Relaxed structures: P-3m1 Ag2F(01-11) on Fm-3m Na2Te(110)

6 cells of Ag2F(01-11) on 3 of Na2Te(110), with [2-1-10] along [1-1-2]; the film is strained by −0.2% and −0.7% in the plane and +0.9% along its normal. The learned potential PET-MAD placed the film on the substrate, for up to three pairs of terminations. DFT then relaxed up to 6 Å on each side of the interface, with the rest of the substrate held and the rest of the film rigid, and the same atoms of each slab alone.

The interface (60 Ag, 30 F, 48 Na and 24 Te atoms), relaxed in r2SCAN+rVV10:
162
Lattice="5.1078 7.2235 0 -10.2155 7.2235 0 0 0 43.2" pbc="T T F"
Te -2.543 3.611 6.588
Te -7.651 10.834 6.588
Te -2.543 10.834 6.588
Na 0.009 1.986 6.65
Na -5.099 5.235 6.655
Na 0.009 5.235 6.655
Na -5.098 9.209 6.65
Na 0.009 9.209 6.65
Na -5.099 12.459 6.655
Te -0.001 0.002 9.028
Te -5.109 7.226 9.028
Te -0.001 7.226 9.028
Na -2.553 1.822 9.096
Na -2.555 5.4 9.092
Na 2.553 5.401 9.092
Na -7.66 9.046 9.096
Na -2.553 9.046 9.096
Na -2.555 12.624 9.092
Na 0 1.806 11.636
Te -2.554 3.612 11.636
Te 2.554 3.612 11.636
Na -5.108 5.418 11.636
Na 0 5.418 11.636
Na -5.108 9.029 11.636
Na 0 9.029 11.636
Te -2.554 10.835 11.636
Na -5.108 12.641 11.636
Te 0 0 14.19
Na -2.554 1.806 14.19
Na -7.662 5.418 14.19
Na -2.554 5.418 14.19
Na 2.554 5.418 14.19
Te -5.108 7.223 14.19
Te 0 7.223 14.19
Na -7.662 9.029 14.19
Na -2.554 9.029 14.19
Na 0 1.806 16.744
Te -2.554 3.612 16.744
Te 2.554 3.612 16.744
Na -5.108 5.418 16.744
Na 0 5.418 16.744
Na -5.108 9.029 16.744
Na 0 9.029 16.744
Te -2.554 10.835 16.744
Na -5.108 12.641 16.744
Te 0 0 19.298
Na -2.554 1.806 19.298
Na -7.662 5.418 19.298
Na -2.554 5.418 19.298
Na 2.554 5.418 19.298
Te -5.108 7.223 19.298
Te 0 7.223 19.298
Na -7.662 9.029 19.298
Na -2.554 9.029 19.298
Na -5.084 12.568 21.747
Na 0.054 1.824 21.757
Te 2.532 3.65 21.827
Na -5.174 5.421 21.801
Te -2.517 10.766 21.811
Te -2.589 3.695 21.94
Na 0.032 5.383 21.876
Na 0.024 9.014 21.851
Na -5.152 9.132 21.861
Na -7.513 5.416 24.25
Te -10.075 7.147 24.161
Na -2.409 1.74 24.283
Na -2.96 5.718 24.452
Te 0.173 7.039 24.521
Na 2.964 5.331 24.556
Te -5.399 7.772 24.581
Na -1.974 9.34 24.711
Na -8.302 9.47 24.669
F -1.152 11.249 25.386
F 2.509 3.832 26.027
F -3.454 5.774 26.56
F 0.979 1.641 26.802
Ag -8.937 6.359 26.787
F -1.875 8.706 26.839
Ag -5.962 6.052 26.853
F 3.819 6.126 26.909
Ag 0.65 8.68 26.896
Ag -1.582 1.223 27.031
Ag -2.782 3.656 27.029
Ag -1.142 6.225 26.987
Ag -4.214 8.538 26.997
Ag -5.474 11.105 27.005
Ag -0.015 3.68 27.101
Ag 1.562 6.009 27.085
Ag -6.941 8.642 27.095
Ag -2.714 11.044 27.127
F -5.108 5.435 29.084
F -3.438 7.854 29.243
F -0.86 0.688 29.3
F 0.872 3.097 29.349
Ag -7.58 5.501 29.296
F 2.494 5.501 29.335
Ag -2.729 5.57 29.317
Ag -8.667 8.006 29.301
Ag -1.024 8.017 29.284
Ag -6.971 10.4 29.345
F -1.75 10.351 29.338
Ag 0.66 10.364 29.292
Ag -5.27 12.82 29.298
Ag -1.611 3.014 29.434
Ag 0.049 5.429 29.421
Ag -5.841 7.795 29.441
Ag 1.775 7.835 29.375
Ag -4.2 10.236 29.373
Ag -0.16 0.133 31.666
Ag -3.252 2.409 31.737
F -0.849 2.474 31.708
Ag 1.543 2.541 31.666
Ag -1.549 4.817 31.737
F -6.808 4.882 31.708
Ag -4.416 4.948 31.666
F 0.854 4.882 31.708
Ag 3.245 4.948 31.666
Ag -7.508 7.225 31.737
Ag 0.153 7.225 31.737
F -5.105 7.29 31.708
F 2.556 7.29 31.708
Ag -2.714 7.356 31.666
Ag -5.806 9.633 31.737
F -3.403 9.698 31.708
Ag -1.011 9.764 31.666
Ag -4.103 12.041 31.737
F -2.566 1.904 34.039
Ag -0.13 1.966 34.026
F -0.863 4.312 34.039
Ag -6.089 4.374 34.026
Ag 1.573 4.374 34.026
F -6.822 6.72 34.039
F 0.84 6.72 34.039
Ag -4.386 6.782 34.026
Ag 3.276 6.781 34.026
F -5.12 9.128 34.039
Ag -2.683 9.189 34.026
F -3.417 11.536 34.039
Ag -3.268 4.194 34.107
Ag -9.227 6.602 34.107
Ag -1.566 6.602 34.107
Ag -7.524 9.01 34.107
Ag 0.137 9.01 34.107
Ag -5.822 11.418 34.107
Ag -1.775 1.331 36.382
Ag -4.903 3.545 36.445
Ag -0.072 3.739 36.382
Ag -3.201 5.953 36.445
Ag -6.032 6.147 36.382
Ag 1.63 6.147 36.382
Ag -9.16 8.361 36.445
Ag -1.498 8.361 36.445
Ag -4.329 8.555 36.382
Ag -7.457 10.769 36.445
Ag -2.626 10.963 36.382
Ag -5.755 13.176 36.445
F -2.478 3.648 36.619
F -8.437 6.056 36.619
F -0.775 6.056 36.619
F -6.734 8.464 36.619
F 0.927 8.464 36.619
F -5.032 10.872 36.619

The strained slab of P-3m1 Ag2F(01-11) alone (60 Ag and 30 F atoms), relaxed in r2SCAN+rVV10:
90
Lattice="5.1078 7.2235 0 -10.2155 7.2235 0 0 0 23.04" pbc="T T F"
F 0.735 1.341 6.661
F 2.438 3.748 6.664
F -5.224 3.751 6.661
F -3.52 6.157 6.664
F 4.138 6.157 6.661
F -1.818 8.567 6.664
Ag -2.796 3.835 6.789
Ag -8.755 6.245 6.789
Ag -1.093 6.243 6.789
Ag -7.051 8.652 6.789
Ag 0.609 8.652 6.789
Ag -5.348 11.062 6.789
Ag -1.675 1.239 6.858
Ag 0.028 3.646 6.859
Ag -5.93 6.057 6.859
Ag 1.729 6.054 6.859
Ag -4.227 8.465 6.86
Ag -2.525 10.873 6.859
Ag -4.443 3.192 9.13
Ag -2.74 5.6 9.13
Ag -8.699 8.008 9.13
Ag -1.038 8.008 9.129
Ag -6.997 10.416 9.13
Ag -5.294 12.823 9.13
F -0.891 0.687 9.191
Ag -1.629 3.021 9.202
F 0.811 3.095 9.192
Ag -7.587 5.429 9.201
Ag 0.074 5.429 9.201
F -5.148 5.502 9.192
F 2.514 5.503 9.192
Ag -5.886 7.836 9.202
Ag 1.777 7.836 9.201
F -3.446 7.91 9.193
Ag -4.183 10.244 9.202
F -1.743 10.319 9.193
Ag -0.183 0.147 11.495
F -0.872 2.489 11.537
Ag 1.519 2.555 11.495
F -6.831 4.897 11.537
F 0.83 4.897 11.537
Ag -4.44 4.963 11.495
Ag 3.222 4.963 11.495
F -5.129 7.305 11.537
F 2.533 7.305 11.537
Ag -2.737 7.371 11.495
F -3.426 9.712 11.537
Ag -1.034 9.779 11.495
Ag -3.275 2.424 11.566
Ag -1.573 4.832 11.566
Ag -7.532 7.24 11.566
Ag 0.13 7.24 11.566
Ag -5.829 9.648 11.566
Ag -4.127 12.055 11.566
F -2.589 1.919 13.868
Ag -0.153 1.98 13.854
Ag -3.291 4.209 13.936
F -0.886 4.327 13.868
Ag -6.112 4.388 13.854
Ag 1.55 4.388 13.854
Ag -9.251 6.617 13.936
Ag -1.589 6.617 13.936
F -6.845 6.735 13.868
F 0.816 6.735 13.868
Ag -4.409 6.796 13.854
Ag 3.252 6.796 13.854
Ag -7.548 9.024 13.936
Ag 0.114 9.024 13.936
F -5.143 9.142 13.868
Ag -2.707 9.204 13.854
Ag -5.845 11.432 13.936
F -3.44 11.55 13.868
Ag -1.798 1.346 16.211
Ag -0.096 3.754 16.211
Ag -6.055 6.162 16.211
Ag 1.607 6.162 16.211
Ag -4.352 8.569 16.211
Ag -2.65 10.977 16.211
Ag -4.927 3.56 16.273
Ag -3.224 5.968 16.273
Ag -9.183 8.376 16.273
Ag -1.522 8.376 16.273
Ag -7.481 10.783 16.273
Ag -5.778 13.191 16.273
F -2.501 3.663 16.448
F -8.46 6.071 16.448
F -0.799 6.071 16.448
F -6.758 8.479 16.448
F 0.904 8.479 16.448
F -5.055 10.886 16.448
